Relaxed structures: Cmcm Sr3Sn2O7(100) on Pm-3m SrTiO3(110)

2 cells of Sr3Sn2O7(100) on 3 of SrTiO3(110), with [001] along [1-10]; the film is strained by +1.1% and −3.3% in the plane and +0.9% along its normal. The learned potential PET-MAD placed the film on the substrate, for up to three pairs of terminations. DFT then relaxed up to 6 Å on each side of the interface, with the rest of the substrate held and the rest of the film rigid, and the same atoms of each slab alone.

The interface (119 O, 16 Sn, 45 Sr and 21 Ti atoms), relaxed in r2SCAN+rVV10:
201
Lattice="0 5.5182 0 -11.7059 0 0 0 0 53.76" pbc="T T F"
O -9.752 4.438 7.33
O -5.85 4.438 7.33
O -1.948 4.438 7.33
O -11.704 2.602 8.236
O -7.802 2.602 8.236
O -3.9 2.602 8.236
Sr -11.704 0.075 8.412
Sr -7.802 0.075 8.412
Sr -3.901 0.075 8.412
Ti -9.754 3.034 8.359
Ti -5.852 3.034 8.359
Ti -1.95 3.034 8.359
O -9.754 1.203 9.649
O -5.852 1.203 9.649
O -1.95 1.203 9.649
O -9.755 3.964 9.909
O -5.854 3.964 9.909
O -1.952 3.964 9.909
Ti -9.753 0.065 11.136
Ti -5.851 0.065 11.136
Ti -1.949 0.065 11.136
O -7.804 5.502 11.144
O -3.902 5.502 11.144
O 0 5.502 11.144
Sr -11.705 2.793 11.183
Sr -7.803 2.793 11.183
Sr -3.901 2.793 11.183
O -9.755 1.38 12.529
O -5.853 1.38 12.529
O -1.951 1.38 12.529
O -9.755 4.139 12.529
O -5.853 4.139 12.529
O -1.951 4.139 12.529
Sr -7.804 0 13.909
Sr -3.902 0 13.909
Sr 0 0 13.909
Ti -9.755 2.759 13.909
O -7.804 2.759 13.909
Ti -5.853 2.759 13.909
O -3.902 2.759 13.909
Ti -1.951 2.759 13.909
O 0 2.759 13.909
O -9.755 1.38 15.288
O -5.853 1.38 15.288
O -1.951 1.38 15.288
O -9.755 4.139 15.288
O -5.853 4.139 15.288
O -1.951 4.139 15.288
Ti -9.755 0 16.668
O -7.804 0 16.668
Ti -5.853 0 16.668
O -3.902 0 16.668
Ti -1.951 0 16.668
O 0 0 16.668
Sr -7.804 2.759 16.668
Sr -3.902 2.759 16.668
Sr 0 2.759 16.668
O -9.755 1.38 18.047
O -5.853 1.38 18.047
O -1.951 1.38 18.047
O -9.755 4.139 18.047
O -5.853 4.139 18.047
O -1.951 4.139 18.047
Sr -7.804 0 19.427
Sr -3.902 0 19.427
Sr 0 0 19.427
Ti -9.755 2.759 19.427
O -7.804 2.759 19.427
Ti -5.853 2.759 19.427
O -3.902 2.759 19.427
Ti -1.951 2.759 19.427
O 0 2.759 19.427
O -9.777 1.355 20.801
O -5.864 1.385 20.847
O -9.786 4.114 20.799
O -5.807 4.121 20.774
O -1.953 4.188 20.765
O -1.935 1.439 20.879
O -3.91 0.033 22.143
Ti -1.969 0.038 22.136
Sr -11.596 2.753 22.089
Sr -3.993 2.771 22.073
O -7.775 5.435 22.088
Ti -5.884 0.061 22.236
Sr -7.822 2.75 22.245
Ti -9.671 5.497 22.245
O -0.033 5.473 22.247
O -5.778 3.937 23.486
O -2.191 4.005 23.45
O -9.607 1.333 23.556
O -9.673 4.116 23.571
O -5.873 1.222 23.683
O -2.02 1.156 23.756
O -0.076 2.628 24.569
Sr -11.662 5.441 24.72
Sr -3.899 0.043 24.805
Ti -1.98 2.858 24.794
Ti -9.995 2.695 25.112
Ti -5.855 3.051 25.084
O -3.915 2.513 25.349
Sr -8.119 0.003 25.356
O -7.662 2.651 25.37
O -5.772 4.599 26.02
O -1.644 3.936 26.183
O -10.125 1.326 26.289
O -10.057 4.054 26.308
Sr -8.35 2.811 27.879
Sr -3.12 2.882 27.886
O -8.023 0.008 28.023
O -2.412 0.481 27.976
Sr -11.403 5.46 27.957
O -5.739 2.564 28.074
Sr -5.636 0.063 28.213
O -9.87 1.541 29.549
O -10.124 4.272 29.681
O -1.284 3.89 29.837
O -4.194 4.313 29.792
Sn -2.572 0.069 29.926
Sn -8.481 0.031 29.975
O -3.928 1.561 30.09
Sn -5.565 2.77 30.066
Sn -11.348 2.749 30.152
O -7.114 4.065 30.338
O -0.87 1.179 30.358
O -6.929 1.296 30.459
O -8.908 0.043 32.023
Sr -2.645 2.769 31.973
O -2.827 5.411 32.019
Sr -5.442 5.505 32.02
O -10.935 2.847 32.088
Sr -8.354 2.751 32.073
O -5.153 2.871 32.093
Sr -11.373 5.497 32.142
O -6.971 1.391 33.782
O -1.118 1.391 33.782
O -6.968 4.15 33.784
O -1.115 4.15 33.784
Sn -8.436 0.008 34.091
Sn -2.583 0.008 34.091
Sn -11.356 2.77 34.09
Sn -5.503 2.77 34.09
O -9.896 1.388 34.35
O -4.043 1.388 34.35
O -9.895 4.148 34.355
O -4.042 4.148 34.355
Sr -11.428 0.01 35.941
Sr -5.575 0.01 35.941
Sr -8.365 2.767 35.941
Sr -2.512 2.767 35.941
O -8.11 0.014 36.132
O -2.257 0.014 36.132
O -11.682 2.763 36.131
O -5.829 2.763 36.131
O -11.035 0.01 38.338
O -5.182 0.01 38.338
O -8.759 2.767 38.338
O -2.906 2.767 38.338
Sr -8.503 0.012 38.528
Sr -2.65 0.012 38.528
Sr -11.289 2.767 38.529
Sr -5.436 2.767 38.529
O -6.968 1.391 40.117
O -1.115 1.391 40.117
O -6.971 4.15 40.114
O -1.119 4.15 40.114
Sn -11.364 0.008 40.379
Sn -5.511 0.008 40.379
Sn -8.429 2.77 40.379
Sn -2.576 2.77 40.379
O -9.895 1.388 40.686
O -4.042 1.388 40.686
O -9.898 4.147 40.687
O -4.045 4.147 40.687
Sr -8.442 0.011 42.397
O -5.916 0.003 42.406
Sr -2.589 0.011 42.397
O -0.063 0.003 42.406
Sr -11.349 2.768 42.398
O -8.023 2.772 42.405
Sr -5.496 2.768 42.398
O -2.17 2.772 42.405
O -9.899 1.391 44.105
O -4.045 1.391 44.105
O -9.892 4.15 44.111
O -4.039 4.15 44.111
Sn -11.366 0.007 44.436
Sn -5.513 0.007 44.436
Sn -8.424 2.768 44.435
Sn -2.571 2.768 44.435
O -6.972 1.385 44.701
O -1.119 1.385 44.701
O -6.967 4.144 44.713
O -1.114 4.144 44.713
Sr -8.547 0.014 46.251
Sr -2.694 0.014 46.251
Sr -11.24 2.764 46.252
Sr -5.387 2.764 46.252
O -11.009 0.013 46.445
O -5.156 0.013 46.445
O -8.783 2.757 46.444
O -2.93 2.757 46.444

The strained slab of Cmcm Sr3Sn2O7(100) alone (56 O, 16 Sn and 24 Sr atoms), relaxed in r2SCAN+rVV10:
96
Lattice="0 5.5182 0 -11.7059 0 0 0 0 32" pbc="T T F"
O -8.146 0.048 6.774
O -2.291 0.049 6.775
O -11.639 2.807 6.776
O -5.784 2.809 6.776
Sr -8.281 2.667 6.933
Sr -2.433 2.667 6.938
Sr -11.494 5.421 6.933
Sr -5.64 5.425 6.939
O -10.183 1.08 8.629
O -4.322 1.088 8.625
O -9.602 3.839 8.624
O -3.752 3.846 8.626
Sn -11.339 2.749 8.801
Sn -5.485 2.751 8.8
Sn -8.446 5.508 8.799
Sn -2.589 5.51 8.8
O -7.222 1.63 9.04
O -1.37 1.633 9.043
O -6.71 4.39 9.042
O -0.854 4.392 9.042
O -10.982 2.748 10.839
O -5.132 2.746 10.839
O -8.799 5.501 10.839
O -2.947 5.502 10.839
Sr -11.336 0.06 10.861
Sr -5.486 0.062 10.859
Sr -8.441 2.822 10.855
Sr -2.593 2.82 10.859
O -6.967 1.405 12.562
O -1.114 1.405 12.562
O -6.964 4.164 12.565
O -1.111 4.164 12.565
Sn -8.433 0.022 12.871
Sn -2.58 0.022 12.871
Sn -11.352 2.784 12.871
Sn -5.499 2.784 12.871
O -9.893 1.402 13.131
O -4.04 1.402 13.131
O -9.892 4.162 13.136
O -4.039 4.162 13.136
Sr -11.424 0.024 14.722
Sr -5.571 0.024 14.722
Sr -8.361 2.781 14.722
Sr -2.508 2.781 14.722
O -8.106 0.028 14.913
O -2.253 0.028 14.913
O -11.678 2.778 14.912
O -5.825 2.778 14.912
O -11.031 0.024 17.119
O -5.178 0.024 17.119
O -8.755 2.782 17.119
O -2.902 2.782 17.119
Sr -8.5 0.026 17.309
Sr -2.647 0.026 17.309
Sr -11.286 2.781 17.31
Sr -5.433 2.781 17.31
O -6.965 1.405 18.898
O -1.112 1.405 18.898
O -6.968 4.164 18.895
O -1.115 4.164 18.895
Sn -11.361 0.022 19.16
Sn -5.508 0.022 19.16
Sn -8.425 2.784 19.16
Sn -2.572 2.784 19.16
O -9.892 1.402 19.467
O -4.038 1.402 19.467
O -9.894 4.162 19.468
O -4.041 4.162 19.468
Sr -8.439 0.025 21.177
O -5.912 0.017 21.187
Sr -2.586 0.025 21.177
O -0.059 0.017 21.187
Sr -11.345 2.783 21.179
O -8.019 2.786 21.186
Sr -5.492 2.783 21.179
O -2.166 2.786 21.186
O -9.895 1.405 22.886
O -4.042 1.405 22.886
O -9.888 4.164 22.892
O -4.035 4.164 22.892
Sn -11.362 0.021 23.217
Sn -5.509 0.021 23.217
Sn -8.421 2.782 23.216
Sn -2.568 2.782 23.216
O -6.968 1.399 23.482
O -1.115 1.399 23.482
O -6.963 4.159 23.494
O -1.111 4.159 23.494
Sr -8.543 0.029 25.032
Sr -2.69 0.029 25.032
Sr -11.236 2.778 25.033
Sr -5.383 2.778 25.033
O -11.005 0.028 25.226
O -5.152 0.028 25.226
O -8.78 2.771 25.225
O -2.927 2.771 25.225
